Relaxed surfaces of AgSbSe2 (R-3m)

Miller indices refer to the conventional cell with roughly a = 4.1 Å, c = 20.0 Å. A slab's termination, or an adsorbate's site, needn't be the most stable one. Unless it was free, the lattice is the bulk crystal's, which may come from another functional.

A (10-14) slab (5 Ag, 5 Sb and 10 Se atoms), relaxed in r2SCAN+D4:
20
Lattice="4.0822 0 0 0 8.0371 0 0 0 25.9013" pbc="T T F"
Sb 2.041 1.819 7.149
Se 0 4.1 7.252
Ag 2.041 5.953 7.283
Se 0 7.947 7.28
Se 2.041 1.904 9.763
Sb 0 4.007 9.935
Se 2.041 5.968 10.099
Ag 0 7.968 10.07
Se 0 0.142 12.79
Ag 2.041 2.073 12.951
Sb 2.041 6.092 12.951
Se 0 4.005 13.112
Ag 0 4.216 15.831
Se 2.041 6.216 15.802
Sb 0 0.14 15.966
Se 2.041 2.243 16.138
Se 0 0.047 18.649
Se 0 4.237 18.622
Ag 2.041 6.231 18.619
Sb 2.041 2.328 18.752

A (01-12) slab (5 Ag, 5 Sb and 10 Se atoms), relaxed in r2SCAN+D4:
20
Lattice="4.0822 0 0 0 6.9231 0 0 0 31.0484" pbc="T T F"
Se 0 6.341 7.465
Sb 2.041 0.757 8.735
Ag 0 4.318 8.974
Se 0 2.276 10.451
Se 2.041 5.784 10.623
Ag 2.041 3.126 12.086
Sb 0 6.868 12.267
Se 0 4.524 13.693
Se 2.041 1.072 14.033
Ag 0 2.109 15.524
Sb 2.041 5.571 15.524
Se 2.041 3.146 17.016
Se 0 6.617 17.356
Sb 0 4.273 18.781
Ag 2.041 1.092 18.962
Se 2.041 5.357 20.426
Se 0 1.942 20.597
Ag 0 6.823 22.074
Sb 2.041 3.461 22.313
Se 0 4.8 23.583

A (01-15) slab (12 Ag, 12 Sb and 24 Se atoms), relaxed in r2SCAN+D4 with the first 22 atoms held:
48
Lattice="8.1645 0 0 2.0411 8.7803 0 0 0 30.1264" pbc="T T F"
Se 4.082 5.313 11.814
Se 8.164 5.313 11.814
Sb 4.082 2.494 12.442
Sb 8.164 2.494 12.442
Se 2.041 8.456 13.07
Se 6.123 8.456 13.07
Ag 2.041 5.698 13.753
Ag 6.123 5.698 13.753
Se 2.041 2.94 14.435
Se 6.123 2.94 14.435
Sb 2.041 0.122 15.063
Sb 6.123 0.122 15.063
Se 4.082 6.084 15.691
Se 8.164 6.084 15.691
Ag 4.082 3.326 16.374
Ag 8.164 3.326 16.374
Se 4.082 0.568 17.056
Se 8.164 0.568 17.056
Sb 2.041 6.53 17.684
Sb 6.123 6.53 17.684
Se 2.041 3.711 18.312
Se 6.123 3.711 18.312
Sb 8.093 6.841 7.19
Se 8.121 4.297 7.8
Se 4.13 3.983 7.898
Se 2.322 7.224 8.135
Ag 4.135 1.494 8.528
Se 6.523 7.778 9.056
Ag 8.162 0.444 9.623
Sb 2.194 4.739 9.564
Sb 6.133 4.72 9.767
Se 6.213 2.082 10.437
Se 2.035 1.926 10.472
Ag 4.169 7.934 11.112
Ag 8.167 7.953 11.202
Ag 2.038 1.071 18.925
Ag 6.037 1.09 19.014
Se 3.993 6.942 19.689
Se 8.171 7.098 19.654
Sb 4.073 4.304 20.359
Ag 2.044 8.58 20.503
Sb 8.012 4.285 20.562
Se 3.683 1.246 21.07
Ag 6.07 7.53 21.598
Se 7.884 1.8 21.991
Se 6.076 5.041 22.229
Se 2.085 4.727 22.327
Sb 2.113 2.183 22.936

A (11-23) slab (14 Ag, 14 Sb and 28 Se atoms), relaxed in r2SCAN+D4 with the first 22 atoms held:
56
Lattice="7.0707 0 0 -2.3569 13.6442 0 0 0 28.0334" pbc="T T F"
Se 3.535 6.529 11.57
Se 2.357 13.351 11.57
Sb 1.178 4.938 12.069
Sb 0 11.76 12.069
Se 5.892 3.346 12.568
Se 4.714 10.168 12.568
Ag 3.535 1.832 13.043
Ag 2.357 8.654 13.043
Se 1.178 0.318 13.518
Se 0 7.14 13.518
Sb 4.714 5.548 14.017
Sb 3.535 12.371 14.017
Se 2.357 3.957 14.516
Se 1.178 10.779 14.516
Ag 0 2.443 14.991
Ag -1.178 9.265 14.991
Se 4.714 0.929 15.465
Se 3.535 7.751 15.465
Sb 1.178 6.159 15.964
Sb 0 12.981 15.964
Se 5.892 4.568 16.463
Se 4.714 11.39 16.463
Se 2.73 11.5 7.362
Se 3.354 5.358 7.787
Sb 0.297 10.597 8.064
Se 5.49 2.349 8.153
Sb 1.344 3.755 8.287
Ag 4.008 13.572 8.364
Se 5.044 8.845 8.87
Ag 3.67 0.794 9.134
Ag 2.599 7.453 9.098
Se -0.677 12.733 9.254
Se -0.026 5.723 9.429
Sb 3.7 10.854 9.827
Sb 4.746 4.298 9.905
Se 1.345 9.48 10.279
Se 2.095 2.645 10.575
Ag 6.693 1.432 10.738
Ag -1.123 7.987 11.178
Ag 3.48 3.11 16.855
Ag 2.735 9.665 17.296
Se 0.262 8.452 17.458
Se 1.012 1.617 17.755
Sb 4.682 6.799 18.129
Sb 5.728 0.243 18.207
Se 2.383 5.374 18.604
Se 0.677 12.008 18.78
Ag -0.242 3.644 18.936
Ag -1.313 10.303 18.899
Se 4.384 2.252 19.163
Sb 1.013 7.342 19.746
Ag 3.062 11.169 19.669
Se 3.938 8.748 19.88
Sb 2.06 0.5 19.969
Se 6.073 5.739 20.246
Se 4.34 13.242 20.671
